Relaxed structures from a DFT study of these cases:
- Zr on Sc's site in Al3Sc (Pm-3m)
- Zr on Al's site in Al3Sc (Pm-3m)

They can include metastable forms and reference structures, such as a clean host or a free molecule. Learned potentials proposed many of the starting structures, and made any amorphous part.

A periodic cell (Al162Sc53Zr), relaxed in r2SCAN:
216
Lattice="12.2612 0 12.2612 0 12.2612 12.2612 -12.2612 0 12.2612" pbc="T T T"
Zr 0 0 0
Al -2.05 0 2.05
Al 2.05 0 2.05
Al 0 2.05 2.05
Sc -4.086 0 4.086
Sc 0 0 4.084
Sc 4.086 0 4.086
Sc 0 4.086 4.086
Al -6.131 0 6.131
Al -2.043 0 6.13
Al 2.043 0 6.13
Al 6.131 0 6.131
Al -4.088 2.043 6.13
Al 0 2.043 6.13
Al 4.088 2.043 6.13
Al -2.043 4.088 6.13
Al 2.043 4.088 6.13
Al 0 6.131 6.131
Sc -8.175 0 8.175
Sc -4.087 0 8.174
Sc 0 0 8.174
Sc 4.087 0 8.174
Sc 8.175 0 8.175
Al -6.131 2.043 8.173
Al -2.044 2.044 8.174
Al 2.044 2.044 8.174
Al 6.131 2.043 8.173
Sc -4.087 4.087 8.174
Sc 0 4.087 8.174
Sc 4.087 4.087 8.174
Al -2.043 6.131 8.173
Al 2.043 6.131 8.173
Sc 0 8.175 8.175
Al -10.211 0 10.211
Al -6.131 0 10.218
Al -2.044 0 10.218
Al 2.044 0 10.218
Al 6.131 0 10.218
Al 10.211 0 10.211
Al -4.087 2.044 10.218
Al 0 2.044 10.218
Al 4.087 2.044 10.218
Al -6.131 4.088 10.218
Al -2.044 4.087 10.218
Al 2.044 4.087 10.218
Al 6.131 4.088 10.218
Al -4.088 6.131 10.218
Al 0 6.131 10.218
Al 4.088 6.131 10.218
Al 0 10.211 10.211
Sc -8.178 0 12.261
Sc -4.087 0 12.261
Sc 0 0 12.261
Sc 4.087 0 12.261
Sc 8.178 0 12.261
Al -10.211 2.05 12.261
Al -6.131 2.043 12.261
Al -2.044 2.044 12.261
Al 2.044 2.044 12.261
Al 6.131 2.043 12.261
Al 10.211 2.05 12.261
Sc -8.175 4.086 12.261
Sc -4.087 4.087 12.261
Sc 0 4.087 12.261
Sc 4.087 4.087 12.261
Sc 8.175 4.086 12.261
Al -6.131 6.131 12.261
Al -2.043 6.131 12.261
Al 2.043 6.131 12.261
Al 6.131 6.131 12.261
Sc -4.086 8.175 12.261
Sc 0 8.178 12.261
Sc 4.086 8.175 12.261
Al -2.05 10.211 12.261
Al 2.05 10.211 12.261
Al -6.131 0 14.304
Al -2.044 0 14.305
Al 2.044 0 14.305
Al 6.131 0 14.304
Al -8.176 2.046 14.307
Al -4.087 2.044 14.305
Al 0 2.044 14.305
Al 4.087 2.044 14.305
Al 8.176 2.046 14.307
Al -10.216 4.085 14.307
Al -6.131 4.088 14.304
Al -2.044 4.087 14.305
Al 2.044 4.087 14.305
Al 6.131 4.088 14.304
Al 10.216 4.085 14.307
Al -8.173 6.13 14.304
Al -4.088 6.131 14.304
Al 0 6.131 14.304
Al 4.088 6.131 14.304
Al 8.173 6.13 14.304
Al -6.13 8.173 14.304
Al -2.046 8.176 14.307
Al 2.046 8.176 14.307
Al 6.13 8.173 14.304
Al -4.085 10.216 14.307
Al 0 10.211 14.311
Al 4.085 10.216 14.307
Sc -4.087 0 16.348
Sc 0 0 16.348
Sc 4.087 0 16.348
Al -10.216 2.046 16.347
Al -6.131 2.043 16.349
Al -2.044 2.044 16.349
Al 2.044 2.044 16.349
Al 6.131 2.043 16.349
Al 10.216 2.046 16.347
Sc -8.173 4.088 16.349
Sc -4.087 4.087 16.348
Sc 0 4.087 16.348
Sc 4.087 4.087 16.348
Sc 8.173 4.088 16.349
Al -10.218 6.13 16.349
Al -6.131 6.131 16.348
Al -2.043 6.131 16.349
Al 2.043 6.131 16.349
Al 6.131 6.131 16.348
Al 10.218 6.13 16.349
Sc -8.174 8.174 16.348
Sc -4.088 8.173 16.349
Sc 0 8.175 16.347
Sc 4.088 8.173 16.349
Sc 8.174 8.174 16.348
Al -6.13 10.218 16.349
Al -2.046 10.216 16.347
Al 2.046 10.216 16.347
Al 6.13 10.218 16.349
Al -2.043 0 18.393
Al 2.043 0 18.393
Al -4.088 2.043 18.392
Al 0 2.043 18.393
Al 4.088 2.043 18.392
Al -6.131 4.087 18.392
Al -2.043 4.088 18.392
Al 2.043 4.088 18.392
Al 6.131 4.087 18.392
Al -8.174 6.131 18.392
Al -4.087 6.131 18.392
Al 0 6.131 18.392
Al 4.087 6.131 18.392
Al 8.174 6.131 18.392
Al -10.218 8.173 18.392
Al -6.131 8.174 18.392
Al -2.043 8.173 18.392
Al 2.043 8.173 18.392
Al 6.131 8.174 18.392
Al 10.218 8.173 18.392
Al -8.173 10.218 18.392
Al -4.088 10.218 18.392
Al 0 10.218 18.391
Al 4.088 10.218 18.392
Al 8.173 10.218 18.392
Sc 0 0 20.439
Al -2.046 2.046 20.437
Al 2.046 2.046 20.437
Sc -4.088 4.088 20.434
Sc 0 4.086 20.437
Sc 4.088 4.088 20.434
Al -6.131 6.131 20.435
Al -2.043 6.13 20.435
Al 2.043 6.13 20.435
Al 6.131 6.131 20.435
Sc -8.173 8.173 20.434
Sc -4.087 8.174 20.435
Sc 0 8.174 20.435
Sc 4.087 8.174 20.435
Sc 8.173 8.173 20.434
Al -10.216 10.216 20.437
Al -6.131 10.218 20.435
Al -2.044 10.218 20.435
Al 2.044 10.218 20.435
Al 6.131 10.218 20.435
Al 10.216 10.216 20.437
Al -4.085 2.046 22.477
Al 0 2.05 22.473
Al 4.085 2.046 22.477
Al -2.046 4.085 22.477
Al 2.046 4.085 22.477
Al -4.088 6.13 22.479
Al 0 6.13 22.48
Al 4.088 6.13 22.479
Al -10.216 8.176 22.477
Al -6.131 8.173 22.479
Al -2.044 8.174 22.479
Al 2.044 8.174 22.479
Al 6.131 8.173 22.479
Al 10.216 8.176 22.477
Al -8.176 10.216 22.477
Al -4.087 10.218 22.479
Al 0 10.218 22.479
Al 4.087 10.218 22.479
Al 8.176 10.216 22.477
Sc 0 4.084 24.522
Al -2.043 6.13 24.522
Al 2.043 6.13 24.522
Sc -4.087 8.174 24.522
Sc 0 8.174 24.522
Sc 4.087 8.174 24.522
Al -6.131 10.218 24.522
Al -2.044 10.218 24.522
Al 2.044 10.218 24.522
Al 6.131 10.218 24.522
Al 0 6.13 26.565
Al -2.044 8.174 26.566
Al 2.044 8.174 26.566
Al -4.087 10.218 26.566
Al 0 10.218 26.566
Al 4.087 10.218 26.566
Sc 0 8.174 28.61
Al -2.044 10.218 28.61
Al 2.044 10.218 28.61
Al 0 10.218 30.654

A periodic cell (Al161Sc54Zr), relaxed in r2SCAN:
216
Lattice="12.2612 0 12.2612 0 12.2612 12.2612 -12.2612 0 12.2612" pbc="T T T"
Zr 0 2.044 2.044
Al -2.043 2.044 4.089
Al 2.043 2.044 4.089
Sc 0 4.154 4.154
Al -2.062 0 6.139
Al 2.062 0 6.139
Al -4.088 2.044 6.13
Al 0 2.044 6.121
Al 4.088 2.044 6.13
Al 0 6.149 6.149
Sc -8.172 -0.001 8.173
Sc -4.089 -0.001 8.176
Sc 0 0.005 8.168
Sc 4.089 -0.001 8.176
Sc 8.172 -0.001 8.173
Al -6.131 2.044 8.174
Al -2.049 2.044 8.179
Al 2.049 2.044 8.179
Al 6.131 2.044 8.174
Sc -4.089 4.088 8.176
Sc 0 4.082 8.168
Sc 4.089 4.088 8.176
Al -2.044 6.132 8.179
Al 2.044 6.132 8.179
Sc 0 8.174 8.174
Al -10.2 0 10.209
Al -6.124 -0.001 10.215
Al -2.042 0 10.218
Al 2.042 0 10.218
Al 6.124 -0.001 10.215
Al 10.2 0 10.209
Al -8.173 2.044 10.219
Al -4.083 2.044 10.219
Al 0 2.044 10.218
Al 4.083 2.044 10.219
Al 8.173 2.044 10.219
Al -6.124 4.088 10.215
Al -2.042 4.087 10.218
Al 2.042 4.087 10.218
Al 6.124 4.088 10.215
Al -4.085 6.131 10.217
Al 0 6.13 10.218
Al 4.085 6.131 10.217
Al -2.044 8.169 10.216
Al 2.044 8.169 10.216
Al 0 10.199 10.199
Sc 0 12.194 12.194
Sc -4.084 -0.001 12.26
Sc 0 -0.001 12.26
Sc 4.084 -0.001 12.26
Al -6.122 2.044 12.263
Al -2.041 2.044 12.264
Al 2.041 2.044 12.264
Al 6.122 2.044 12.263
Sc -8.152 4.094 12.254
Sc -4.084 4.088 12.26
Sc 0 4.088 12.26
Sc 4.084 4.088 12.26
Sc 8.152 4.094 12.254
Al -6.124 6.133 12.26
Al -2.042 6.13 12.261
Al 2.042 6.13 12.261
Al 6.124 6.133 12.26
Sc -4.089 8.173 12.261
Sc 0 8.18 12.266
Sc 4.089 8.173 12.261
Al -6.122 0.002 14.305
Al -2.041 0.002 14.305
Al 2.041 0.002 14.305
Al 6.122 0.002 14.305
Al -8.191 2.044 14.305
Al -4.08 2.044 14.305
Al 0 2.044 14.305
Al 4.08 2.044 14.305
Al 8.191 2.044 14.305
Al -6.122 4.085 14.305
Al -2.041 4.085 14.305
Al 2.041 4.085 14.305
Al 6.122 4.085 14.305
Al -8.173 6.13 14.305
Al -4.083 6.129 14.305
Al 0 6.13 14.305
Al 4.083 6.129 14.305
Al 8.173 6.13 14.305
Al -6.131 8.174 14.305
Al -2.049 8.169 14.305
Al 2.049 8.169 14.305
Al 6.131 8.174 14.305
Al -4.088 10.219 14.305
Al 0 10.227 14.305
Al 4.088 10.219 14.305
Al -2.043 12.259 14.305
Al 2.043 12.259 14.305
Sc -4.084 -0.001 16.349
Sc 0 -0.001 16.349
Sc 4.084 -0.001 16.349
Al -6.122 2.044 16.346
Al -2.041 2.044 16.346
Al 2.041 2.044 16.346
Al 6.122 2.044 16.346
Sc -4.084 4.088 16.349
Sc 0 4.088 16.349
Sc 4.084 4.088 16.349
Al -10.2 6.139 16.349
Al -6.124 6.133 16.349
Al -2.042 6.13 16.349
Al 2.042 6.13 16.349
Al 6.124 6.133 16.349
Al 10.2 6.139 16.349
Sc -8.172 8.176 16.349
Sc -4.089 8.173 16.349
Sc 0 8.18 16.343
Sc 4.089 8.173 16.349
Sc 8.172 8.176 16.349
Al -2.062 10.209 16.349
Al 2.062 10.209 16.349
Sc -8.152 4.094 16.356
Sc 8.152 4.094 16.356
Sc 0 12.194 16.415
Al -6.124 -0.001 18.394
Al -2.042 0 18.391
Al 2.042 0 18.391
Al 6.124 -0.001 18.394
Al -4.083 2.044 18.39
Al 0 2.044 18.392
Al 4.083 2.044 18.39
Al -10.2 4.087 18.4
Al -6.124 4.088 18.394
Al -2.042 4.087 18.391
Al 2.042 4.087 18.391
Al 6.124 4.088 18.394
Al 10.2 4.087 18.4
Al -8.166 6.134 18.395
Al -4.085 6.131 18.392
Al 0 6.13 18.391
Al 4.085 6.131 18.392
Al 8.166 6.134 18.395
Al -6.131 8.174 18.393
Al -2.044 8.169 18.393
Al 2.044 8.169 18.393
Al 6.131 8.174 18.393
Al -8.176 10.217 18.392
Al -4.095 10.214 18.395
Al 0 10.199 18.41
Al 4.095 10.214 18.395
Al 8.176 10.217 18.392
Sc 0 0.005 20.441
Al -2.049 2.044 20.43
Al 2.049 2.044 20.43
Sc -4.089 4.088 20.434
Sc 0 4.082 20.441
Sc 4.089 4.088 20.434
Al -6.131 6.132 20.435
Al -2.044 6.132 20.43
Al 2.044 6.132 20.43
Al 6.131 6.132 20.435
Sc -8.174 8.174 20.435
Sc -4.088 8.174 20.435
Sc 0 8.174 20.435
Sc 4.088 8.174 20.435
Sc 8.174 8.174 20.435
Al -6.131 10.216 20.435
Al -2.044 10.216 20.441
Al 2.044 10.216 20.441
Al 6.131 10.216 20.435
Al 0 2.044 22.488
Al -2.062 4.087 22.47
Al 2.062 4.087 22.47
Al -4.095 6.134 22.475
Al 0 6.149 22.46
Al 4.095 6.134 22.475
Al -6.131 8.174 22.477
Al -2.044 8.179 22.478
Al 2.044 8.179 22.478
Al 6.131 8.174 22.477
Al -8.166 10.214 22.475
Al -4.085 10.217 22.478
Al 0 10.218 22.48
Al 4.085 10.217 22.478
Al 8.166 10.214 22.475
Al -2.043 2.044 24.52
Al 2.043 2.044 24.52
Sc 0 4.154 24.456
Al -2.062 6.139 24.522
Al 2.062 6.139 24.522
Sc -4.089 8.176 24.522
Sc 0 8.168 24.527
Sc 4.089 8.176 24.522
Al -10.2 10.209 24.522
Al -6.124 10.215 24.521
Al -2.042 10.218 24.522
Al 2.042 10.218 24.522
Al 6.124 10.215 24.521
Al 10.2 10.209 24.522
Sc -8.152 12.254 24.515
Sc 8.152 12.254 24.515
Al -2.043 4.089 26.566
Al 2.043 4.089 26.566
Al 0 6.121 26.566
Al -2.049 8.179 26.566
Al 2.049 8.179 26.566
Al -4.083 10.219 26.566
Al 0 10.218 26.566
Al 4.083 10.219 26.566
Sc 0 8.168 28.605
Al -6.124 10.215 28.611
Al -2.042 10.218 28.61
Al 2.042 10.218 28.61
Al 6.124 10.215 28.611
Sc -8.152 12.254 28.617
Sc 8.152 12.254 28.617
Al -2.044 8.179 30.654
Al 2.044 8.179 30.654
Al 0 10.218 30.652
Al -2.044 10.216 32.691
Al 2.044 10.216 32.691
